Relaxed crystal structures

Sn31MoSe32 (Cm), relaxed in r2SCAN+rVV10:
{"group": "Cm", "cell": {"a": 18.096, "b": 16.429, "c": 11.566, "beta": 90.29}, "sites": [["Mo", "2a", 0.0054, 0, 0.1384], ["Sn", "2a", 0.275, 0, 0.1169], ["Sn", "2a", 0.5292, 0, 0.1163], ["Sn", "2a", 0.7793, 0, 0.1194], ["Sn", "4b", 0.0259, 0.2491, 0.1185], ["Sn", "4b", 0.2849, 0.2508, 0.1108], ["Sn", "4b", 0.1493, 0.124, 0.3724], ["Sn", "4b", 0.4028, 0.1244, 0.3829], ["Sn", "4b", 0.6541, 0.1262, 0.3795], ["Sn", "4b", 0.9048, 0.1254, 0.3941], ["Sn", "4b", 0.2218, 0.1252, 0.8833], ["Sn", "4b", 0.4723, 0.1256, 0.8823], ["Sn", "4b", 0.7229, 0.1245, 0.8805], ["Sn", "4b", 0.9767, 0.1199, 0.8881], ["Sn", "2a", 0.0981, 0, 0.6135], ["Sn", "2a", 0.3467, 0, 0.6206], ["Sn", "2a", 0.5963, 0, 0.6176], ["Sn", "2a", 0.8471, 0, 0.6199], ["Sn", "4b", 0.0972, 0.2493, 0.6183], ["Sn", "4b", 0.3479, 0.25, 0.6226], ["Se", "2a", 0.1222, 0, 0.8506], ["Se", "2a", 0.3707, 0, 0.8549], ["Se", "2a", 0.6214, 0, 0.8532], ["Se", "2a", 0.8715, 0, 0.8536], ["Se", "4b", 0.1214, 0.2502, 0.8543], ["Se", "4b", 0.3725, 0.2518, 0.8571], ["Se", "4b", 0.2464, 0.126, 0.649], ["Se", "4b", 0.4956, 0.1253, 0.6467], ["Se", "4b", 0.746, 0.1252, 0.6456], ["Se", "4b", 0.997, 0.1241, 0.6492], ["Se", "4b", 0.1119, 0.1113, 0.1412], ["Se", "4b", 0.3795, 0.1237, 0.1458], ["Se", "4b", 0.6291, 0.1267, 0.145], ["Se", "4b", 0.8903, 0.114, 0.1522], ["Se", "2a", 0.0036, 0, 0.3686], ["Se", "2a", 0.2517, 0, 0.3509], ["Se", "2a", 0.5044, 0, 0.3522], ["Se", "2a", 0.7547, 0, 0.3528], ["Se", "4b", 0.004, 0.2507, 0.355], ["Se", "4b", 0.2538, 0.2482, 0.3439]]}

NaSn30MoSe32 (Cm), relaxed in r2SCAN+rVV10:
{"group": "Cm", "cell": {"a": 17.955, "b": 16.467, "c": 11.62, "beta": 89.91}, "sites": [["Mo", "2a", 0.0073, 0, 0.1482], ["Sn", "2a", 0.2755, 0, 0.1181], ["Sn", "2a", 0.5323, 0, 0.1182], ["Na", "2a", 0.7679, 0, 0.1151], ["Sn", "4b", 0.0229, 0.2481, 0.12], ["Sn", "4b", 0.2878, 0.255, 0.1134], ["Sn", "4b", 0.15, 0.1253, 0.374], ["Sn", "4b", 0.4029, 0.1238, 0.3814], ["Sn", "4b", 0.656, 0.122, 0.3799], ["Sn", "4b", 0.8996, 0.1279, 0.381], ["Sn", "4b", 0.2217, 0.1256, 0.8835], ["Sn", "4b", 0.4747, 0.1243, 0.8826], ["Sn", "4b", 0.7232, 0.1263, 0.877], ["Sn", "4b", 0.9728, 0.1236, 0.8776], ["Sn", "2a", 0.1009, 0, 0.6223], ["Sn", "2a", 0.3489, 0, 0.6216], ["Sn", "2a", 0.5976, 0, 0.6157], ["Sn", "2a", 0.8453, 0, 0.6144], ["Sn", "4b", 0.0983, 0.2506, 0.6164], ["Sn", "4b", 0.3486, 0.2493, 0.6196], ["Se", "2a", 0.1205, 0, 0.8559], ["Se", "2a", 0.3711, 0, 0.8554], ["Se", "2a", 0.6215, 0, 0.8506], ["Se", "2a", 0.8688, 0, 0.853], ["Se", "4b", 0.1207, 0.2499, 0.8528], ["Se", "4b", 0.372, 0.2501, 0.8543], ["Se", "4b", 0.2464, 0.1248, 0.6498], ["Se", "4b", 0.4958, 0.125, 0.647], ["Se", "4b", 0.7452, 0.1268, 0.6452], ["Se", "4b", 0.9965, 0.1245, 0.6447], ["Se", "4b", 0.1111, 0.1108, 0.1443], ["Se", "4b", 0.3802, 0.1237, 0.1459], ["Se", "4b", 0.6327, 0.1247, 0.1465], ["Se", "4b", 0.894, 0.1152, 0.147], ["Se", "2a", 0.002, 0, 0.3614], ["Se", "2a", 0.2519, 0, 0.3515], ["Se", "2a", 0.5056, 0, 0.3527], ["Se", "2a", 0.7573, 0, 0.3633], ["Se", "4b", 0.0041, 0.2516, 0.3551], ["Se", "4b", 0.2555, 0.249, 0.3449]]}

KSn30MoSe32 (P1), relaxed in r2SCAN+rVV10:
{"group": "P1", "cell": {"a": 12.208, "b": 13.231, "c": 11.676, "alpha": 90.04, "beta": 89.9, "gamma": 113.01}, "sites": [["Mo", "1a", 0.0148, 0.0044, 0.1554], ["K", "1a", 0.53, 0.0169, 0.0949], ["Sn", "1a", 0.4152, 0.2812, 0.1204], ["Sn", "1a", 0.778, 0.5018, 0.1212], ["Sn", "1a", 0.1606, 0.7739, 0.1217], ["Sn", "1a", 0.9125, 0.2669, 0.1191], ["Sn", "1a", 0.2898, 0.5303, 0.118], ["Sn", "1a", 0.6795, 0.7821, 0.1192], ["Sn", "1a", 0.1604, 0.2702, 0.3755], ["Sn", "1a", 0.5404, 0.5314, 0.3793], ["Sn", "1a", 0.9169, 0.7726, 0.3863], ["Sn", "1a", 0.292, 0.0248, 0.3791], ["Sn", "1a", 0.6639, 0.2799, 0.3792], ["Sn", "1a", 0.0372, 0.521, 0.3785], ["Sn", "1a", 0.4189, 0.7839, 0.3815], ["Sn", "1a", 0.7879, 0.0263, 0.3825], ["Sn", "1a", 0.2679, 0.3475, 0.8823], ["Sn", "1a", 0.6493, 0.5982, 0.8805], ["Sn", "1a", 0.0252, 0.8492, 0.8777], ["Sn", "1a", 0.3916, 0.1021, 0.8748], ["Sn", "1a", 0.7707, 0.3447, 0.8761], ["Sn", "1a", 0.1464, 0.5991, 0.8806], ["Sn", "1a", 0.5241, 0.8419, 0.872], ["Sn", "1a", 0.8952, 0.0998, 0.8749], ["Sn", "1a", 0.15, 0.1019, 0.6225], ["Sn", "1a", 0.5207, 0.3499, 0.6191], ["Sn", "1a", 0.899, 0.5987, 0.621], ["Sn", "1a", 0.273, 0.8486, 0.6201], ["Sn", "1a", 0.6405, 0.0941, 0.6131], ["Sn", "1a", 0.0221, 0.3482, 0.6178], ["Sn", "1a", 0.3947, 0.5966, 0.6174], ["Sn", "1a", 0.7734, 0.8463, 0.6188], ["Se", "1a", 0.176, 0.12, 0.8564], ["Se", "1a", 0.5556, 0.3706, 0.8526], ["Se", "1a", 0.9316, 0.6227, 0.8534], ["Se", "1a", 0.3083, 0.8722, 0.8535], ["Se", "1a", 0.6785, 0.1196, 0.8508], ["Se", "1a", 0.0545, 0.3713, 0.8518], ["Se", "1a", 0.4312, 0.6186, 0.8515], ["Se", "1a", 0.8069, 0.8712, 0.8509], ["Se", "1a", 0.3045, 0.3702, 0.6486], ["Se", "1a", 0.6819, 0.6202, 0.6467], ["Se", "1a", 0.0579, 0.8727, 0.646], ["Se", "1a", 0.4274, 0.1217, 0.6453], ["Se", "1a", 0.8061, 0.3713, 0.645], ["Se", "1a", 0.1811, 0.6211, 0.6472], ["Se", "1a", 0.5552, 0.8673, 0.6431], ["Se", "1a", 0.9304, 0.1212, 0.643], ["Se", "1a", 0.1145, 0.2223, 0.1467], ["Se", "1a", 0.504, 0.5072, 0.1465], ["Se", "1a", 0.9045, 0.7857, 0.1507], ["Se", "1a", 0.2302, 0.9982, 0.1488], ["Se", "1a", 0.6393, 0.2751, 0.1468], ["Se", "1a", 0.0003, 0.495, 0.1461], ["Se", "1a", 0.3801, 0.755, 0.1486], ["Se", "1a", 0.7981, 0.0064, 0.1471], ["Se", "1a", 0.0056, 0.0028, 0.3676], ["Se", "1a", 0.379, 0.2524, 0.3524], ["Se", "1a", 0.7583, 0.5122, 0.3545], ["Se", "1a", 0.1304, 0.7484, 0.3548], ["Se", "1a", 0.5081, 0.0075, 0.3631], ["Se", "1a", 0.8768, 0.2521, 0.3527], ["Se", "1a", 0.2511, 0.4971, 0.3486], ["Se", "1a", 0.6342, 0.7577, 0.351]]}

BaSn30MoSe32 (P1), relaxed in r2SCAN+rVV10:
{"group": "P1", "cell": {"a": 12.197, "b": 13.238, "c": 11.675, "alpha": 90.19, "beta": 90.13, "gamma": 113.06}, "sites": [["Mo", "1a", 0.0107, 0.0012, 0.142], ["Ba", "1a", 0.5184, 0.0124, 0.0893], ["Sn", "1a", 0.4113, 0.2804, 0.1195], ["Sn", "1a", 0.7794, 0.5037, 0.1212], ["Sn", "1a", 0.1558, 0.7701, 0.124], ["Sn", "1a", 0.9127, 0.2671, 0.12], ["Sn", "1a", 0.2872, 0.5259, 0.1173], ["Sn", "1a", 0.6765, 0.7778, 0.1202], ["Sn", "1a", 0.1577, 0.2675, 0.3719], ["Sn", "1a", 0.5401, 0.5298, 0.3798], ["Sn", "1a", 0.9185, 0.7777, 0.3896], ["Sn", "1a", 0.2876, 0.0232, 0.3759], ["Sn", "1a", 0.6643, 0.2801, 0.3805], ["Sn", "1a", 0.0375, 0.5214, 0.3806], ["Sn", "1a", 0.4172, 0.7815, 0.3829], ["Sn", "1a", 0.7919, 0.0258, 0.3854], ["Sn", "1a", 0.2672, 0.3464, 0.8803], ["Sn", "1a", 0.6514, 0.5983, 0.8798], ["Sn", "1a", 0.0259, 0.8581, 0.8901], ["Sn", "1a", 0.3913, 0.1082, 0.8667], ["Sn", "1a", 0.7736, 0.348, 0.877], ["Sn", "1a", 0.1449, 0.5996, 0.881], ["Sn", "1a", 0.5271, 0.8394, 0.8665], ["Sn", "1a", 0.9016, 0.097, 0.884], ["Sn", "1a", 0.1412, 0.0953, 0.6094], ["Sn", "1a", 0.521, 0.3513, 0.618], ["Sn", "1a", 0.9002, 0.5999, 0.6243], ["Sn", "1a", 0.2715, 0.8493, 0.6231], ["Sn", "1a", 0.6459, 0.0973, 0.6186], ["Sn", "1a", 0.0207, 0.3456, 0.6186], ["Sn", "1a", 0.3942, 0.5957, 0.6169], ["Sn", "1a", 0.7765, 0.8469, 0.6188], ["Se", "1a", 0.1767, 0.1213, 0.8481], ["Se", "1a", 0.5563, 0.371, 0.8519], ["Se", "1a", 0.9312, 0.6239, 0.8563], ["Se", "1a", 0.3123, 0.8753, 0.8567], ["Se", "1a", 0.6815, 0.121, 0.8549], ["Se", "1a", 0.054, 0.3715, 0.8522], ["Se", "1a", 0.4322, 0.6186, 0.851], ["Se", "1a", 0.8059, 0.8705, 0.8519], ["Se", "1a", 0.3045, 0.3712, 0.6471], ["Se", "1a", 0.682, 0.6204, 0.6466], ["Se", "1a", 0.0564, 0.8715, 0.652], ["Se", "1a", 0.4302, 0.1228, 0.6411], ["Se", "1a", 0.8054, 0.3705, 0.6459], ["Se", "1a", 0.181, 0.6218, 0.6481], ["Se", "1a", 0.5574, 0.8688, 0.6411], ["Se", "1a", 0.9277, 0.1194, 0.6477], ["Se", "1a", 0.1144, 0.2226, 0.1421], ["Se", "1a", 0.503, 0.5058, 0.1465], ["Se", "1a", 0.8999, 0.7798, 0.1523], ["Se", "1a", 0.2321, 0.9965, 0.1446], ["Se", "1a", 0.6361, 0.2725, 0.1473], ["Se", "1a", 0.0007, 0.4953, 0.1473], ["Se", "1a", 0.3775, 0.752, 0.1493], ["Se", "1a", 0.7899, 0.0033, 0.1476], ["Se", "1a", 0.0068, 0.0038, 0.3729], ["Se", "1a", 0.3773, 0.251, 0.3509], ["Se", "1a", 0.7579, 0.5101, 0.3545], ["Se", "1a", 0.1311, 0.7497, 0.3571], ["Se", "1a", 0.5055, 0.0055, 0.3606], ["Se", "1a", 0.8777, 0.2521, 0.3535], ["Se", "1a", 0.2506, 0.4963, 0.3479], ["Se", "1a", 0.6329, 0.7558, 0.3519]]}

RbSn30MoSe32 (P1), relaxed in r2SCAN+rVV10:
{"group": "P1", "cell": {"a": 9.851, "b": 15.33, "c": 11.733, "alpha": 89.98, "beta": 90.04, "gamma": 100.46}, "sites": [["Mo", "1a", 0.014, 1.0011, 0.159], ["Rb", "1a", 0.406, 0.8744, 0.0969], ["Sn", "1a", 0.793, 0.7509, 0.1222], ["Sn", "1a", 0.1746, 0.6163, 0.1189], ["Sn", "1a", 0.5349, 0.4911, 0.121], ["Sn", "1a", 0.9036, 0.384, 0.1218], ["Sn", "1a", 0.2872, 0.2373, 0.1219], ["Sn", "1a", 0.6726, 0.1132, 0.121], ["Sn", "1a", 0.3492, 0.0458, 0.3831], ["Sn", "1a", 0.7258, 0.9233, 0.3838], ["Sn", "1a", 0.1058, 0.8064, 0.3823], ["Sn", "1a", 0.4758, 0.6701, 0.3746], ["Sn", "1a", 0.8528, 0.5528, 0.3776], ["Sn", "1a", 0.2245, 0.4272, 0.3793], ["Sn", "1a", 0.6, 0.2956, 0.3758], ["Sn", "1a", 0.9751, 0.1805, 0.3838], ["Sn", "1a", 0.4646, 0.0214, 0.87], ["Sn", "1a", 0.8343, 0.8859, 0.8737], ["Sn", "1a", 0.2048, 0.7589, 0.8723], ["Sn", "1a", 0.5842, 0.6411, 0.8771], ["Sn", "1a", 0.961, 0.5129, 0.8743], ["Sn", "1a", 0.3346, 0.3895, 0.8806], ["Sn", "1a", 0.7131, 0.2641, 0.8785], ["Sn", "1a", 0.089, 0.1379, 0.8785], ["Sn", "1a", 0.1529, 0.9492, 0.6277], ["Sn", "1a", 0.5161, 0.8279, 0.6115], ["Sn", "1a", 0.8961, 0.7007, 0.6162], ["Sn", "1a", 0.2732, 0.575, 0.6181], ["Sn", "1a", 0.647, 0.4509, 0.6193], ["Sn", "1a", 0.0252, 0.3244, 0.6227], ["Sn", "1a", 0.3956, 0.2031, 0.6156], ["Sn", "1a", 0.7758, 0.0769, 0.6212], ["Se", "1a", 0.1819, 0.9405, 0.8582], ["Se", "1a", 0.5555, 0.8158, 0.8491], ["Se", "1a", 0.9295, 0.688, 0.8493], ["Se", "1a", 0.3046, 0.5663, 0.8512], ["Se", "1a", 0.6826, 0.439, 0.8515], ["Se", "1a", 0.0561, 0.314, 0.8538], ["Se", "1a", 0.4316, 0.1936, 0.8495], ["Se", "1a", 0.8077, 0.0634, 0.852], ["Se", "1a", 0.4941, 0.0057, 0.6435], ["Se", "1a", 0.8707, 0.8767, 0.644], ["Se", "1a", 0.2398, 0.7518, 0.6442], ["Se", "1a", 0.6174, 0.6269, 0.6453], ["Se", "1a", 0.9945, 0.5011, 0.6443], ["Se", "1a", 0.3677, 0.3793, 0.6473], ["Se", "1a", 0.7453, 0.2519, 0.6468], ["Se", "1a", 0.119, 0.1271, 0.6474], ["Se", "1a", 0.2827, 0.0599, 0.154], ["Se", "1a", 0.747, 0.9412, 0.1495], ["Se", "1a", 0.0607, 0.8372, 0.1529], ["Se", "1a", 0.4519, 0.6703, 0.1456], ["Se", "1a", 0.8179, 0.5573, 0.1452], ["Se", "1a", 0.1849, 0.4396, 0.1465], ["Se", "1a", 0.5677, 0.3019, 0.1463], ["Se", "1a", 0.9521, 0.166, 0.1497], ["Se", "1a", 0.0051, 0.0017, 0.3702], ["Se", "1a", 0.3819, 0.8734, 0.3723], ["Se", "1a", 0.7541, 0.7442, 0.3532], ["Se", "1a", 0.1285, 0.6296, 0.349], ["Se", "1a", 0.5059, 0.491, 0.3542], ["Se", "1a", 0.8795, 0.3706, 0.352], ["Se", "1a", 0.2513, 0.2528, 0.3538], ["Se", "1a", 0.6291, 0.1158, 0.3508]]}

KSn30TcSe32 (P1), relaxed in r2SCAN+rVV10:
{"group": "P1", "cell": {"a": 12.194, "b": 13.223, "c": 11.704, "alpha": 90.04, "beta": 90.1, "gamma": 113.07}, "sites": [["Tc", "1a", 0.0112, 0.0031, 0.1596], ["K", "1a", 0.5289, 0.0163, 0.0931], ["Sn", "1a", 0.4148, 0.2813, 0.1196], ["Sn", "1a", 0.7765, 0.5002, 0.1221], ["Sn", "1a", 0.1583, 0.7721, 0.1225], ["Sn", "1a", 0.9105, 0.2662, 0.1203], ["Sn", "1a", 0.289, 0.5298, 0.1172], ["Sn", "1a", 0.6785, 0.7813, 0.1202], ["Sn", "1a", 0.1593, 0.2684, 0.3737], ["Sn", "1a", 0.5407, 0.5315, 0.3794], ["Sn", "1a", 0.9188, 0.7755, 0.388], ["Sn", "1a", 0.2898, 0.0238, 0.3775], ["Sn", "1a", 0.6634, 0.2794, 0.3801], ["Sn", "1a", 0.0374, 0.5205, 0.379], ["Sn", "1a", 0.4185, 0.784, 0.3812], ["Sn", "1a", 0.7899, 0.0263, 0.3851], ["Sn", "1a", 0.2675, 0.3453, 0.8803], ["Sn", "1a", 0.65, 0.5983, 0.8801], ["Sn", "1a", 0.0269, 0.851, 0.8808], ["Sn", "1a", 0.3907, 0.1026, 0.8733], ["Sn", "1a", 0.7712, 0.3452, 0.8759], ["Sn", "1a", 0.1462, 0.5989, 0.8801], ["Sn", "1a", 0.5249, 0.8419, 0.8716], ["Sn", "1a", 0.8975, 0.1, 0.8782], ["Sn", "1a", 0.1445, 0.0977, 0.6173], ["Sn", "1a", 0.52, 0.3495, 0.6194], ["Sn", "1a", 0.8991, 0.5989, 0.6223], ["Sn", "1a", 0.2729, 0.8483, 0.6215], ["Sn", "1a", 0.6415, 0.0951, 0.6157], ["Sn", "1a", 0.0213, 0.3475, 0.6189], ["Sn", "1a", 0.3952, 0.5964, 0.618], ["Sn", "1a", 0.775, 0.8474, 0.6219], ["Se", "1a", 0.1749, 0.1189, 0.8533], ["Se", "1a", 0.5556, 0.3707, 0.8526], ["Se", "1a", 0.9312, 0.6217, 0.8536], ["Se", "1a", 0.3093, 0.8722, 0.8541], ["Se", "1a", 0.6786, 0.1197, 0.8514], ["Se", "1a", 0.0542, 0.3711, 0.852], ["Se", "1a", 0.4313, 0.6183, 0.8516], ["Se", "1a", 0.8082, 0.8716, 0.8533], ["Se", "1a", 0.304, 0.3702, 0.6476], ["Se", "1a", 0.6817, 0.6204, 0.6473], ["Se", "1a", 0.0569, 0.8702, 0.6484], ["Se", "1a", 0.4276, 0.1215, 0.6448], ["Se", "1a", 0.8053, 0.3709, 0.6453], ["Se", "1a", 0.181, 0.6206, 0.6476], ["Se", "1a", 0.5557, 0.8675, 0.6435], ["Se", "1a", 0.9281, 0.1208, 0.6462], ["Se", "1a", 0.1115, 0.2175, 0.1451], ["Se", "1a", 0.5041, 0.5075, 0.1466], ["Se", "1a", 0.9065, 0.7894, 0.151], ["Se", "1a", 0.2232, 0.9976, 0.1474], ["Se", "1a", 0.6389, 0.2744, 0.1472], ["Se", "1a", -0.0001, 0.4946, 0.1467], ["Se", "1a", 0.3794, 0.7546, 0.1484], ["Se", "1a", 0.7997, 0.0067, 0.1485], ["Se", "1a", 0.0061, 0.0039, 0.3831], ["Se", "1a", 0.3784, 0.2519, 0.351], ["Se", "1a", 0.7582, 0.5114, 0.3549], ["Se", "1a", 0.1315, 0.7489, 0.3552], ["Se", "1a", 0.5055, 0.0069, 0.3607], ["Se", "1a", 0.8773, 0.2524, 0.3535], ["Se", "1a", 0.2507, 0.4959, 0.3473], ["Se", "1a", 0.6351, 0.7582, 0.351]]}

KSn30TcSe32 (P1), relaxed in r2SCAN+rVV10:
{"group": "P1", "cell": {"a": 9.811, "b": 15.297, "c": 11.733, "alpha": 89.9, "beta": 90.17, "gamma": 100.26}, "sites": [["Tc", "1a", 0.0093, 0.0001, 0.1612], ["K", "1a", 0.4057, 0.8745, 0.0971], ["Sn", "1a", 0.7921, 0.7509, 0.1222], ["Sn", "1a", 0.1741, 0.6173, 0.1179], ["Sn", "1a", 0.5327, 0.4922, 0.121], ["Sn", "1a", 0.9021, 0.3861, 0.1212], ["Sn", "1a", 0.2839, 0.2373, 0.1216], ["Sn", "1a", 0.6712, 0.114, 0.1205], ["Sn", "1a", 0.3462, 0.0446, 0.3801], ["Sn", "1a", 0.7275, 0.9235, 0.3855], ["Sn", "1a", 0.1066, 0.8077, 0.3795], ["Sn", "1a", 0.475, 0.6721, 0.3741], ["Sn", "1a", 0.8523, 0.5527, 0.3787], ["Sn", "1a", 0.2231, 0.427, 0.3792], ["Sn", "1a", 0.5988, 0.2959, 0.3758], ["Sn", "1a", 0.9755, 0.1774, 0.3851], ["Sn", "1a", 0.4613, 0.0192, 0.8715], ["Sn", "1a", 0.8378, 0.8865, 0.8775], ["Sn", "1a", 0.2063, 0.7609, 0.8728], ["Sn", "1a", 0.5847, 0.6407, 0.8782], ["Sn", "1a", 0.9629, 0.5123, 0.8743], ["Sn", "1a", 0.3341, 0.3889, 0.8803], ["Sn", "1a", 0.7145, 0.2635, 0.8787], ["Sn", "1a", 0.0895, 0.1357, 0.8817], ["Sn", "1a", 0.1479, 0.951, 0.6226], ["Sn", "1a", 0.518, 0.8272, 0.6165], ["Sn", "1a", 0.8965, 0.7007, 0.6179], ["Sn", "1a", 0.2742, 0.5756, 0.6182], ["Sn", "1a", 0.6478, 0.4505, 0.6203], ["Sn", "1a", 0.0253, 0.3241, 0.623], ["Sn", "1a", 0.3962, 0.2022, 0.6174], ["Sn", "1a", 0.7764, 0.0758, 0.6235], ["Se", "1a", 0.1794, 0.9412, 0.8555], ["Se", "1a", 0.5545, 0.8159, 0.8529], ["Se", "1a", 0.9301, 0.688, 0.8503], ["Se", "1a", 0.3043, 0.5663, 0.8515], ["Se", "1a", 0.6829, 0.4388, 0.8522], ["Se", "1a", 0.0555, 0.3143, 0.8537], ["Se", "1a", 0.4321, 0.1928, 0.8508], ["Se", "1a", 0.8079, 0.0632, 0.8543], ["Se", "1a", 0.4939, 0.0052, 0.645], ["Se", "1a", 0.8675, 0.8764, 0.6469], ["Se", "1a", 0.2402, 0.752, 0.6444], ["Se", "1a", 0.6169, 0.627, 0.6463], ["Se", "1a", 0.9943, 0.5015, 0.6443], ["Se", "1a", 0.3678, 0.3789, 0.6474], ["Se", "1a", 0.7445, 0.2517, 0.6472], ["Se", "1a", 0.1182, 0.1285, 0.6494], ["Se", "1a", 0.2751, 0.0566, 0.1506], ["Se", "1a", 0.746, 0.9408, 0.1495], ["Se", "1a", 0.0617, 0.8396, 0.1493], ["Se", "1a", 0.4515, 0.6745, 0.1447], ["Se", "1a", 0.8171, 0.5578, 0.1456], ["Se", "1a", 0.1851, 0.4397, 0.1461], ["Se", "1a", 0.5655, 0.3021, 0.1458], ["Se", "1a", 0.9532, 0.1621, 0.1494], ["Se", "1a", 0.0059, 0, 0.3843], ["Se", "1a", 0.3827, 0.8733, 0.3657], ["Se", "1a", 0.7556, 0.7443, 0.3533], ["Se", "1a", 0.1287, 0.6298, 0.3481], ["Se", "1a", 0.5051, 0.4921, 0.3537], ["Se", "1a", 0.8792, 0.3706, 0.3511], ["Se", "1a", 0.2517, 0.2517, 0.3538], ["Se", "1a", 0.6277, 0.1159, 0.3498]]}

TlSn30TcSe32 (P1), relaxed in r2SCAN+rVV10:
{"group": "P1", "cell": {"a": 9.848, "b": 15.297, "c": 11.689, "alpha": 89.85, "beta": 90.23, "gamma": 100.72}, "sites": [["Tc", "1a", 0.0093, 0.0004, 0.1596], ["Tl", "1a", 0.4034, 0.8696, 0.1008], ["Sn", "1a", 0.7906, 0.7473, 0.1207], ["Sn", "1a", 0.1743, 0.6176, 0.1167], ["Sn", "1a", 0.5348, 0.4887, 0.1198], ["Sn", "1a", 0.9049, 0.3848, 0.1201], ["Sn", "1a", 0.2819, 0.2384, 0.1209], ["Sn", "1a", 0.6729, 0.109, 0.1176], ["Sn", "1a", 0.3465, 0.0461, 0.3784], ["Sn", "1a", 0.7284, 0.9226, 0.3864], ["Sn", "1a", 0.1057, 0.8075, 0.3779], ["Sn", "1a", 0.4756, 0.6723, 0.3746], ["Sn", "1a", 0.8536, 0.5517, 0.3796], ["Sn", "1a", 0.2243, 0.4272, 0.3805], ["Sn", "1a", 0.5995, 0.2956, 0.3762], ["Sn", "1a", 0.976, 0.1767, 0.3862], ["Sn", "1a", 0.4584, 0.0161, 0.8773], ["Sn", "1a", 0.8374, 0.8864, 0.8775], ["Sn", "1a", 0.2089, 0.7642, 0.877], ["Sn", "1a", 0.5849, 0.6402, 0.8787], ["Sn", "1a", 0.9627, 0.513, 0.8748], ["Sn", "1a", 0.3338, 0.3889, 0.8805], ["Sn", "1a", 0.7118, 0.2628, 0.88], ["Sn", "1a", 0.0886, 0.1361, 0.8815], ["Sn", "1a", 0.1483, 0.9516, 0.6209], ["Sn", "1a", 0.5184, 0.8273, 0.6154], ["Sn", "1a", 0.8971, 0.7008, 0.6184], ["Sn", "1a", 0.2742, 0.5768, 0.6187], ["Sn", "1a", 0.6468, 0.4504, 0.6196], ["Sn", "1a", 0.024, 0.3243, 0.6229], ["Sn", "1a", 0.396, 0.2019, 0.6185], ["Sn", "1a", 0.7729, 0.0756, 0.6227], ["Se", "1a", 0.179, 0.9414, 0.8551], ["Se", "1a", 0.5564, 0.8152, 0.8501], ["Se", "1a", 0.9322, 0.6884, 0.8514], ["Se", "1a", 0.3051, 0.5662, 0.8521], ["Se", "1a", 0.6835, 0.4386, 0.8526], ["Se", "1a", 0.0557, 0.3142, 0.8543], ["Se", "1a", 0.4315, 0.1918, 0.8524], ["Se", "1a", 0.808, 0.0628, 0.8541], ["Se", "1a", 0.4933, 0.0041, 0.6465], ["Se", "1a", 0.8689, 0.8763, 0.646], ["Se", "1a", 0.2419, 0.7527, 0.6458], ["Se", "1a", 0.6181, 0.6266, 0.646], ["Se", "1a", 0.9949, 0.5016, 0.6441], ["Se", "1a", 0.3679, 0.3786, 0.6472], ["Se", "1a", 0.7441, 0.2515, 0.6474], ["Se", "1a", 0.1184, 0.1284, 0.6485], ["Se", "1a", 0.2733, 0.058, 0.1485], ["Se", "1a", 0.7447, 0.9402, 0.1488], ["Se", "1a", 0.0592, 0.8397, 0.1469], ["Se", "1a", 0.4502, 0.6782, 0.1442], ["Se", "1a", 0.8177, 0.5574, 0.1455], ["Se", "1a", 0.1858, 0.4402, 0.1463], ["Se", "1a", 0.5631, 0.3049, 0.1454], ["Se", "1a", 0.9529, 0.1623, 0.1491], ["Se", "1a", 0.0056, -0.0002, 0.3833], ["Se", "1a", 0.3819, 0.8746, 0.3596], ["Se", "1a", 0.756, 0.7445, 0.353], ["Se", "1a", 0.1289, 0.6302, 0.3478], ["Se", "1a", 0.5049, 0.4938, 0.3532], ["Se", "1a", 0.8794, 0.3705, 0.351], ["Se", "1a", 0.2515, 0.2521, 0.3542], ["Se", "1a", 0.6267, 0.1169, 0.3476]]}
